Relaxed surfaces of Sc4Ru2SnSr (Cmcm)

Miller indices refer to the conventional cell with roughly a = 4.6 Å, b = 33.9 Å, c = 4.6 Å. A slab's termination, or an adsorbate's site, needn't be the most stable one. Unless it was free, the lattice is the bulk crystal's, which may come from another functional.

A (010) slab (4 Ru, 8 Sc, 2 Sn and 2 Sr atoms), relaxed in r2SCAN+rVV10:
16
Lattice="4.646 0 0 0 4.6446 0 0 0 29.687" pbc="T T F"
Sr 3.484 0 7.725
Sn 1.161 2.322 8.636
Sc 1.161 0 10.571
Sc 3.484 2.322 10.577
Ru 3.484 0 12.11
Ru 1.161 2.322 12.136
Sc 1.161 0 13.562
Sc 3.484 2.322 13.575
Sc 3.484 0 16.125
Sc 1.161 2.322 16.112
Ru 1.161 0 17.577
Ru 3.484 2.322 17.551
Sc 3.484 0 19.116
Sc 1.161 2.322 19.11
Sn 3.484 2.322 21.051
Sr 1.161 0 21.962

A (010) slab with Ru4Sc8 beyond the crystal's formula (8 Ru, 16 Sc, 2 Sn and 2 Sr atoms), relaxed in r2SCAN+rVV10:
28
Lattice="4.646 0 0 0 4.6446 0 0 0 40.7807" pbc="T T F"
Sc 3.484 0 7.697
Sc 1.161 2.322 7.686
Ru 1.161 0 9.159
Ru 3.484 2.322 9.158
Sc 3.484 0 10.695
Sc 1.161 2.322 10.677
Sc 1.161 0 13.261
Sc 3.484 2.322 13.26
Ru 3.484 0 14.706
Ru 1.161 2.322 14.73
Sc 1.161 0 16.253
Sc 3.484 2.322 16.252
Sn 3.484 0 18.187
Sr 1.161 2.322 19.121
Sr 3.484 0 21.659
Sn 1.161 2.322 22.594
Sc 1.161 0 24.529
Sc 3.484 2.322 24.527
Ru 3.484 0 26.05
Ru 1.161 2.322 26.075
Sc 1.161 0 27.521
Sc 3.484 2.322 27.519
Sc 3.484 0 30.104
Sc 1.161 2.322 30.086
Ru 1.161 0 31.623
Ru 3.484 2.322 31.622
Sc 3.484 0 33.094
Sc 1.161 2.322 33.084

A (010) slab with Sr2 beyond the crystal's formula (8 Ru, 16 Sc, 4 Sn and 6 Sr atoms), relaxed in r2SCAN+rVV10:
34
Lattice="4.646 0 0 0 9.2891 0 0 0 34.7781" pbc="T T F"
Sr 1.161 0 7.74
Sr 3.484 2.402 10.24
Sr 3.484 6.887 10.24
Sn 1.161 0 11.104
Sn 1.161 4.645 11.237
Sc 3.484 0 13.109
Sc 1.161 2.304 13.113
Sc 3.484 4.645 13.135
Sc 1.161 6.985 13.113
Ru 1.161 0 14.673
Ru 3.484 2.315 14.652
Ru 1.161 4.645 14.675
Ru 3.484 6.974 14.652
Sc 3.484 0 16.113
Sc 1.161 2.32 16.11
Sc 3.484 4.645 16.122
Sc 1.161 6.969 16.11
Sc 1.161 0 18.665
Sc 3.484 2.32 18.668
Sc 1.161 4.645 18.656
Sc 3.484 6.969 18.668
Ru 3.484 0 20.105
Ru 1.161 2.315 20.126
Ru 3.484 4.645 20.103
Ru 1.161 6.974 20.126
Sc 1.161 4.645 21.643
Sc 1.161 0 21.669
Sc 3.484 2.304 21.665
Sc 3.484 6.985 21.665
Sn 3.484 4.645 23.542
Sn 3.484 0 23.674
Sr 1.161 2.402 24.538
Sr 1.161 6.887 24.538
Sr 3.484 0 27.038

A (010) slab with Sr2 beyond the crystal's formula (4 Ru, 8 Sc, 2 Sn and 4 Sr atoms), relaxed in r2SCAN+rVV10:
18
Lattice="4.646 0 0 0 4.6446 0 0 0 34.7781" pbc="T T F"
Sr 1.161 0 7.676
Sr 3.484 2.322 10.245
Sn 1.161 0 11.156
Sc 3.484 0 13.116
Sc 1.161 2.322 13.11
Ru 3.484 2.322 14.645
Ru 1.161 0 14.667
Sc 3.484 0 16.113
Sc 1.161 2.322 16.106
Sc 1.161 0 18.665
Sc 3.484 2.322 18.672
Ru 3.484 0 20.111
Ru 1.161 2.322 20.134
Sc 1.161 0 21.662
Sc 3.484 2.322 21.668
Sn 3.484 0 23.622
Sr 1.161 2.322 24.534
Sr 3.484 0 27.102
